Relaxed structures: amorphous Ge30As25Se45

A learned potential made each cell by melting and quenching, and DFT then relaxed it at 0 K.

A cell of the glass, with its volume free (As24Ge29Se44), relaxed in r2SCAN+rVV10:
97
Lattice="13.8812 0 0 0 13.8812 0 0 0 13.8812" pbc="T T T"
Ge 2.122 10.714 0.19
Se 11.042 12.14 0.367
Se 2.723 13.035 0.474
Se 4.081 5.138 0.701
Se 10.364 2.118 0.831
Ge 7.929 10.834 0.835
Se 5.838 9.785 1.449
As 7.868 13.249 1.477
As 0.753 3.323 1.623
As 4.721 1.509 1.784
Se 9.624 9.438 1.797
Ge 0.599 5.742 1.995
As 1.014 13.606 2.058
Se 2.117 9.735 2.347
As 5.487 13.088 2.268
As 2.717 4.703 2.591
Se 10.972 5.667 2.658
Se 6.16 2.866 3.09
As 6.998 6.679 3.058
Ge 9.946 13.554 3.121
Ge 2.79 1.02 3.361
Ge 0.942 11.514 3.439
As 6.654 9.044 3.552
As 12.971 6.497 3.788
Se 12.578 10.702 3.753
Se 12.807 1.092 3.961
As 0.72 2.73 3.998
Ge 8.955 9.941 3.974
Ge 9.273 6.431 4.166
Se 9.37 1.589 4.551
As 5.899 13.203 4.732
Se 8.806 12.076 4.828
Ge 7.04 1.507 4.938
As 5.711 5.671 4.928
Se 1.948 7.667 5.248
Se 5.076 9.685 5.169
As 13.384 4.607 5.281
Se 3.732 0.219 5.366
Se 9.985 8.39 5.377
Ge 4.247 7.475 5.761
Se 1.462 11.779 5.77
Se 8.977 4.928 5.974
Ge 13.096 11.065 6.044
Ge 12.663 0.867 6.341
Se 3.243 4.175 6.309
Ge 1.409 5.656 6.468
As 7.254 6.435 6.722
Se 6.395 2.468 7.019
Se 11.649 12.714 6.98
Se 0.853 1.44 7.3
Se 11.345 2.578 7.311
Se 12.808 9.201 7.487
Ge 7.474 10.268 7.717
Se 4.416 7.528 8.12
Se 7.792 12.661 8.141
Ge 5.742 5.501 8.461
Ge 4.079 3.493 8.551
Se 0.729 6.232 8.649
As 13.312 2.83 8.781
Ge 7.831 1.793 9.063
Se 0.328 12.462 9.245
Se 4.148 13.613 9.153
Se 8.923 4.119 9.411
Se 5.881 10.048 9.506
Ge 13.097 10.363 9.575
Ge 2.498 5.042 9.816
Ge 6.101 12.375 9.804
Ge 11.953 1.114 10.053
Se 9.149 7.693 10.064
Se 10.862 11.071 10.132
Ge 7.473 5.966 10.253
As 2.665 10.181 10.564
As 6.02 2.681 10.734
Ge 10.745 3.343 10.935
Se 3.516 6.794 11.15
As 4.33 0.947 11.244
As 0.508 9.079 11.231
As 1.681 12.379 11.222
Se 12.091 5.323 11.329
Se 9.376 0.114 11.492
Se 1.604 3.807 11.736
Ge 10.373 6.83 11.922
As 5.678 12.932 12.162
Se 13.138 1.021 12.288
Se 8.103 10.344 12.422
Ge 10.486 10.613 12.411
Se 6.833 6.064 12.564
Se 3.752 9.697 12.689
As 0.118 11.05 12.701
Ge 2.453 5.668 12.92
Ge 7.548 0.351 13.033
Ge 9.273 3.429 12.953
Se 11.596 8.592 13.043
As 6.902 2.703 13.056
Ge 11.066 0.413 13.169
As 8.942 5.804 13.673
Se 0.684 6.976 13.874

A cell of the glass, with its volume free (As26Ge31Se46), relaxed in r2SCAN+rVV10:
103
Lattice="14.3035 0 0 0 14.3035 0 0 0 14.3035" pbc="T T T"
Se 1.427 1.521 0.045
Ge 7.785 5.316 0.044
Ge 11.326 7.527 0.049
Se 6.299 3.441 0.13
Ge 5.23 8.27 0.783
Se 13.093 8.948 0.757
Ge 1.607 10.85 0.949
Se 2.868 4.905 1.067
As 9.772 4.286 1.15
As 13.511 4.799 1.259
Ge 8.375 9.15 1.34
Se 12.629 14.193 1.298
Ge 3.196 13.851 1.383
Se 3.96 11.484 1.485
Ge 1.996 7.242 1.579
Se 7.118 6.789 1.793
Se 10.664 6.318 2.04
Se 5.117 0.942 2.08
Ge 0.288 0.987 2.101
As 8.559 12.356 2.233
As 8.907 0.519 2.298
As 14.034 7.706 2.554
Ge 13.699 3.097 3.048
Ge 11.214 0.4 3.117
Ge 5.173 10.044 3.133
Se 0.694 9.874 3.267
Se 1.677 13.904 3.36
Se 3.406 7.17 3.525
As 6.624 12.101 3.775
Se 11.022 9.638 4.021
Ge 5.971 0.176 4.102
Se 11.622 2.572 4.072
Se 7.553 3.339 4.195
Ge 9.83 11.678 4.267
Se 0.757 4.346 4.543
As 8.193 1.05 4.61
Ge 2.378 8.931 4.754
Se 11.507 13.197 4.936
Se 7.43 9.076 5.322
Se 3.916 10.602 5.257
Se 10.118 6.252 5.613
Ge 9.715 8.567 5.657
As 7.858 11.434 5.817
As 4.102 2.876 5.958
Se 4.668 0.502 6.08
Ge 6.386 3.776 6.262
As 6.693 6.158 6.405
Se 0.844 1.047 6.48
Se 4.332 6.489 6.628
Se 1.054 8.224 6.56
Ge 0.272 3.336 6.678
As 12.284 4.106 7.041
As 9.318 3.699 7.687
Se 11.368 0.695 7.798
Ge 10.659 6.763 7.902
Se 10.37 9.119 7.906
Se 7.406 2.325 7.993
Se 1.576 4.542 8.236
Ge 3.327 2.939 8.345
Se 12.9 6.066 8.301
As 2.267 9.427 8.286
Se 13.739 12.156 8.303
As 5.267 12.706 8.44
As 2.773 12.721 8.512
Ge 1.944 0.827 8.606
Ge 4.167 7.783 8.633
As 11.269 2.806 8.938
Se 6.334 8.797 8.86
Se 9.226 5.506 9.322
As 9.091 12.572 9.369
Ge 12.76 14.003 9.444
Se 0.6 8.817 9.922
As 5.472 0.316 9.974
Ge 5.837 10.831 10.014
As 4.769 3.822 10.181
Se 0.186 1.165 10.253
Ge 13.964 10.959 10.341
Ge 3.977 6.159 10.507
Ge 7.792 14.2 10.713
Ge 11.024 12.852 10.894
Ge 2.876 12.338 10.951
As 8.091 11.037 11.122
Se 8.63 2.087 11.153
Se 3.915 10.218 11.285
Se 11.851 10.622 11.34
Se 1.796 6.327 11.528
As 1.175 4.047 11.735
As 3.376 2.937 12.008
Se 4.372 13.852 12.025
Se 0.81 12.146 12.093
Se 7.49 6.222 12.158
Se 11.944 6.089 12.547
Se 12.022 2.257 12.64
As 5.229 6.798 12.618
As 7.765 12.908 12.783
As 9.779 1.553 13.192
As 10.158 13.384 13.17
Ge 4.488 4.593 13.484
Se 9.635 8.876 13.545
Ge 11.739 4.195 13.957
Se 2.309 8.726 14.097
Se 6.608 9.975 14.095
Ge 0.971 3.847 14.196

A cell of the glass, with its volume free (As24Ge29Se44), relaxed in r2SCAN+rVV10:
97
Lattice="13.8533 0 0 0 13.8533 0 0 0 13.8533" pbc="T T T"
Ge 0.217 11.295 0.097
Se 1.402 9.271 0.527
Ge 8.136 9.261 0.471
Se 1.626 13.16 0.679
As 0.582 3.822 0.921
As 10.733 6.752 0.951
As 4.513 9.883 1.153
Se 7.554 1.193 1.384
Se 7.413 5.955 1.483
As 3.683 2.031 1.587
As 13.154 7.093 1.553
Ge 6.805 12.769 1.736
As 10.759 4.367 1.804
As 2.8 4.316 1.942
Se 12.66 11.054 1.975
Se 12.222 1.18 2.078
As 0.665 0.764 2.443
As 7.788 8.054 2.643
Ge 5.861 2.345 2.718
As 13.023 4.926 2.667
Se 4.69 12.833 2.865
As 5.397 8.568 3.075
Ge 0.99 11.112 3.19
Se 8.363 11.749 3.173
Ge 6.334 4.818 3.362
As 2.641 6.631 3.496
Ge 11.094 13.376 3.584
Ge 10.075 4.977 4.146
As 9.479 1.346 4.333
As 1.994 4.308 4.342
Se 10.947 7.185 4.434
Se 0.266 13.205 4.436
As 5.443 0.587 4.486
As 5.808 10.277 4.821
Ge 7.77 13.549 4.768
Ge 4.708 6.026 4.892
Se 0.026 9.267 4.878
Se 7.95 4.634 5.142
Ge 12.964 5.913 5.173
Ge 2.327 8.421 5.281
As 3.451 10.683 5.464
Se 3.912 3.73 5.64
Se 11.665 3.782 5.563
Se 10.999 0.643 6.112
Se 10.639 10.411 6.183
Se 6.53 8.565 6.399
Ge 1.821 13.471 6.443
Ge 12.916 10.231 6.891
Se 7.713 12.495 6.884
Ge 10.075 12.524 7.131
Se 0.843 1.781 7.155
Se 2.594 7.476 7.491
Ge 11.497 5.49 7.705
Se 13.719 12.287 7.671
Se 3.947 10.912 7.802
Ge 4.712 8.658 7.902
Se 4.358 0.755 8.263
Se 9.465 4.075 8.265
Se 9.345 7.652 8.543
Se 13.005 8.518 8.522
As 6.275 5.704 8.862
Ge 2.333 1.88 8.991
Se 13.096 4.607 9.336
Ge 1.334 9.211 9.311
Se 10.873 12.861 9.346
Ge 11.804 2.534 9.472
Se 7.958 1.109 9.582
Ge 8.589 5.675 9.744
As 9.9 9.622 9.753
As 2.711 4.177 9.87
Se 5.426 7.709 9.942
Ge 5.635 1.631 10.049
Se 7.724 10.746 10.126
Ge 5.132 4.067 10.313
Ge 1.502 11.769 10.365
Ge 8.789 12.827 10.49
Se 1.607 7.499 10.986
As 1.524 0.85 11.125
Se 13.064 0.945 11.083
Se 3.536 10.977 11.603
Se 13.302 11.187 11.748
Se 10.549 3.095 11.809
Ge 9.907 8.466 11.933
As 1.979 3.169 12.039
Se 5.061 0.613 12.133
As 9.196 5.075 12.109
Ge 8.34 1.865 12.155
As 11.236 6.428 12.369
Se 7.612 7.919 12.453
Ge 2.749 8.946 12.451
Se 5.515 4.504 12.629
Se 9.223 13.44 12.691
Ge 4.133 2.618 13.105
Se 0.48 5.92 13.592
Se 4.519 7.891 13.691
Se 10.244 10.098 13.675
Se 6.457 11.08 13.847

A cell of the glass, with its volume free (As26Ge31Se46), relaxed in r2SCAN+rVV10:
103
Lattice="14.241 0 0 0 14.241 0 0 0 14.241" pbc="T T T"
Se 3.098 6.929 0.257
Ge 9.39 12.667 0.396
Se 13.494 4.786 0.614
Ge 12.119 6.729 0.623
Se 8.318 7.648 0.733
Se 13.476 8.654 0.972
Se 14.155 1.144 1.067
Ge 10.115 9.423 1.093
As 4.734 10.128 1.079
As 2.283 10.583 1.099
As 3.299 13.648 1.477
As 10.242 0.345 1.603
Se 7.431 4.526 1.698
Se 13.117 11.83 1.655
As 5.434 12.419 1.818
Se 8.455 11.096 1.875
Se 3.001 3.662 2.078
Ge 12.574 14.051 2.269
As 6.985 2.298 2.522
As 10.82 7.025 2.72
Se 10.806 3.191 2.75
As 0.711 6.761 2.965
Ge 9.32 4.995 3.107
Ge 4.625 2.477 3.363
As 3.48 0.384 3.744
Ge 1.914 4.792 3.858
Ge 12.787 6.189 4.044
As 12.656 3.667 4.177
Ge 4.245 9.214 4.177
Ge 5.277 13.005 4.218
Se 11.357 10.938 4.426
Se 13.017 0.226 4.581
Se 0.776 11.174 4.649
Ge 1.99 7.967 4.812
Ge 7.221 2.88 4.944
As 7.665 13.409 4.905
Se 3.568 6.058 5.047
Se 8.435 4.888 5.347
Se 9.432 8.191 5.343
Ge 13.033 12.249 5.437
Se 4.947 3.219 5.601
Se 1.212 3.501 5.698
Se 5.923 8.027 5.703
As 4.366 11.219 5.712
Ge 11.479 9.208 6.036
Se 11.438 3.503 6.253
Se 7.789 1.063 6.402
As 12.656 7.043 6.381
Ge 2.157 11.945 6.372
Ge 7.785 9.402 6.527
Se 2.292 0.024 6.852
Se 0.658 7.626 6.917
Ge 7.527 11.866 6.867
Ge 2.187 5.246 7.207
As 10.544 13.749 7.25
As 12.998 2.144 7.435
Ge 4.379 7.678 7.83
As 12.574 12.361 7.872
As 5.343 11.584 7.968
Se 11.678 10.175 8.209
Se 5.741 5.599 8.299
Se 1.559 11.129 8.529
Se 8.902 12.668 8.65
Se 9.549 2.837 8.838
Se 7.916 8.721 8.763
Se 13.747 3.966 8.88
As 11.27 1.184 8.99
Se 3.227 2.856 8.985
Ge 2.013 13.424 9.063
As 5.683 9.436 9.243
Se 0.212 0.42 10.009
Ge 1.114 2.664 10.035
Ge 4.415 4.76 10.054
Se 6.365 1.412 10.321
Se 3.85 13.476 10.537
Se 2.81 6.475 10.556
Ge 8.553 2.165 10.897
Se 9.781 8.016 11.356
Ge 5.738 3.297 11.634
Se 13.541 7.018 11.595
As 3.623 10.035 11.598
Se 11.331 4.341 11.743
Se 6.1 6.835 11.917
As 9.811 0.31 11.969
Se 14.233 11.217 12.116
Se 7.938 4.055 12.196
Se 1.21 3.405 12.286
Se 7.452 10.493 12.308
Ge 3.895 7.678 12.416
Ge 13.567 4.793 12.466
Ge 11.309 6.641 12.494
As 2.587 13.966 12.53
Ge 7.826 8.214 12.78
As 5.273 11.139 13.038
Se 10.732 11.401 13.07
Ge 2.197 11.532 13.093
As 13.087 0.681 13.242
Se 7.854 13.861 13.213
Se 4.402 2.766 13.553
Ge 12.834 12.433 13.605
As 4.658 0.362 13.766
As 10.872 1.652 13.825
Ge 1.33 8.631 13.795

A cell of the glass, with its volume free (As24Ge29Se44), relaxed in r2SCAN+rVV10:
97
Lattice="13.8357 0 0 0 13.8357 0 0 0 13.8357" pbc="T T T"
Se 8.791 12.442 0.024
As 13.787 1.195 0.102
As 7.514 2.469 0.15
As 12.539 8.228 0.066
As 8.001 4.954 0.215
Se 4.395 3.987 0.426
As 6.357 12.18 0.41
As 0.43 3.566 0.736
Ge 6.478 9.808 1.031
Ge 2.525 12.348 1.043
Ge 0.735 8.978 1.302
As 4.623 8.21 1.397
Se 9.423 1.926 1.571
As 0.786 13.802 2.092
As 1.637 6.823 2.251
Se 9.835 9.37 2.328
Ge 9.508 11.711 2.362
As 6.553 6.985 2.466
As 13.11 6.085 2.611
Se 11.465 13.011 2.71
Se 2.523 1.474 2.792
Se 3.925 11.707 2.884
Se 13.833 10.418 3.049
Se 6.342 3.222 3.226
As 7.546 9.172 3.155
Se 12.37 2.478 3.288
Ge 8.677 3.131 3.459
Se 9.618 5.311 3.535
Se 7.997 12.373 4.084
Ge 3.465 13.621 4.21
As 13.631 4.309 4.276
As 2.519 7.919 4.285
As 12.199 7.445 4.448
Se 3.299 4.215 4.58
As 5.614 7.038 4.712
Ge 0.314 8.842 4.881
Ge 5.606 4.654 5.045
As 11.835 12.841 5.096
Ge 11.664 1.471 5.3
Se 5.266 0.619 5.441
Se 9.193 1.884 5.526
Ge 7.883 7.85 5.633
Ge 1.306 2.097 5.811
As 9.877 5.848 5.862
As 2.19 5.999 5.852
Ge 9.575 11.949 5.923
Se 10.291 9.719 5.988
Se 1.933 13.126 6.004
As 12.412 5.6 6.133
Se 4.178 10.086 6.225
Ge 8.662 3.935 6.892
Se 0.251 9.76 7.006
Se 12.881 2.436 7.082
Se 6.341 3.721 7.17
Ge 3.744 0.415 7.305
Se 3.685 6.323 7.677
Se 8.043 12.534 7.695
Ge 4.816 8.481 7.795
Se 2.68 2.43 7.881
Se 7.18 8.128 7.925
Ge 11.729 9.686 8.146
Ge 2.947 11.06 8.219
Se 12.482 12.675 8.416
Ge 11.031 0.894 8.591
Se 11.453 7.209 8.577
Se 9.78 3.873 8.97
Se 4.644 12.949 8.969
Ge 13.728 7.127 9.479
Ge 9.157 13.33 9.735
Se 3.918 9.344 9.781
Ge 13.696 3.582 10.437
Se 0.323 9.443 10.446
Se 7.225 0.735 10.56
Se 6.004 4.611 10.634
Se 1.629 13.15 10.569
Ge 13.124 13.157 10.608
Se 12.158 1.552 10.818
Ge 8.295 3.971 10.85
Se 10.326 9.314 11.107
Se 2.249 2.896 11.232
As 7.012 10.008 11.153
Ge 9.052 11.299 11.436
As 8.802 1.877 11.969
Ge 12.46 9.85 12.047
Ge 13.493 6.708 12.09
Se 5.522 11.615 12.08
Se 9.395 5.566 12.194
Ge 1.853 0.8 12.405
Se 2.089 6.529 12.384
Se 12.294 12.169 12.654
Se 12.799 4.36 12.788
As 5.123 7.716 12.847
Ge 5.848 5.384 12.919
As 7.496 8.518 13.032
Ge 2.335 4.341 13.217
Se 3.797 0.107 13.525
Se 2.122 10.339 13.651

A cell of the glass, with its volume free (As26Ge31Se46), relaxed in r2SCAN+rVV10:
103
Lattice="14.1106 0 0 0 14.1106 0 0 0 14.1106" pbc="T T T"
As 3.18 2.883 0.218
Ge 2.317 5.164 0.196
Se 13.827 12.712 0.213
Ge 10.485 14.04 0.377
Se 5.951 7.661 0.502
Ge 11.803 10.393 0.566
As 2.236 8.722 0.774
Ge 4.627 11.933 0.898
Ge 10.931 3.551 1.009
Se 5.274 3.718 1.058
Ge 1.698 13.49 1.172
Se 8.292 14.067 1.221
Ge 8.524 11.714 1.416
Ge 12.981 2.137 1.475
Se 5.262 0.128 1.573
Se 12.823 8.3 1.944
Se 8.769 3.395 2.033
Ge 10.974 6.712 1.993
As 12.338 13.928 2.057
Ge 2.186 1.663 2.212
As 2.448 6.701 2.151
Ge 4.852 6.951 2.525
Se 6.663 10.69 2.476
Se 2.685 11.828 2.516
Se 10.487 11.187 2.576
Se 8.966 7.731 2.791
Se 0.388 3.055 3.026
Se 11.656 5.025 3.564
Se 5.716 5.042 3.669
Ge 5.064 0.134 3.914
Se 11.136 1.216 4.065
As 9.476 4.196 4.217
Se 3.317 1.731 4.295
Se 5.173 8.443 4.392
Se 0.206 13.205 4.635
As 8.557 13.463 4.569
Se 7.057 1.19 4.746
As 7.126 11.382 4.788
As 8.99 6.619 4.904
As 4.813 12.08 5.088
Ge 6.491 6.64 5.277
Se 1.826 9.73 5.319
Se 12.294 10.399 5.301
Se 2.385 5.866 5.622
Ge 12.458 0.245 5.755
As 0.192 11.342 6.212
Ge 1.382 7.77 6.646
Se 13.563 2.049 6.928
Se 6.418 3.572 6.852
Se 13.211 6.968 6.905
Ge 8.907 13.164 7.03
Se 10.262 3.17 7.108
Ge 12.134 9.101 7.272
As 5.211 13.196 7.251
As 11.361 12.819 7.504
As 3.248 1.625 7.623
Ge 5.96 5.82 7.569
Se 9.847 9.03 7.74
Ge 3.454 5.601 7.784
Se 5.977 9.373 7.952
Ge 7.016 11.595 7.973
As 1.599 13.912 7.992
Ge 10.187 6.631 8.229
Ge 8.21 2.879 8.259
As 3.341 12.152 8.463
Ge 11.874 2.217 8.578
As 2.123 3.652 8.644
Se 7.923 0.571 8.695
Se 2.614 7.698 8.707
Se 13.444 9.911 9.08
Ge 7.861 6.268 9.191
As 11.057 0.112 9.478
As 4.651 1.436 9.666
Ge 13.698 7.523 10.035
As 1.048 0.507 10.325
Se 8.186 4.111 10.278
Ge 6.263 9.441 10.324
Se 7.537 11.476 10.315
Se 12.634 3.549 10.408
As 4.342 13.183 10.465
Se 11.196 6.893 10.565
As 3.056 2.942 10.836
As 12.947 13.646 10.933
As 4.819 4.706 11.174
Se 7.285 7.501 11.209
Ge 11.134 9.293 11.192
As 2.138 12.734 11.471
Se 4.353 9.86 11.732
Ge 12.545 1.739 11.957
As 3.037 6.072 12.135
Se 13.588 9.147 12.21
Se 6.583 1.26 12.348
Se 10.485 12.367 12.709
Ge 5.683 3.2 12.884
Se 10.356 1.982 13.091
Ge 4.01 8.003 13.234
As 8.614 10.885 13.224
Se 3.171 13.79 13.388
Se 0.134 2.231 13.513
Se 9.932 8.905 13.602
Se 14.073 5.41 13.811
Se 10.736 5.655 13.979
Ge 0.088 7.755 14.062
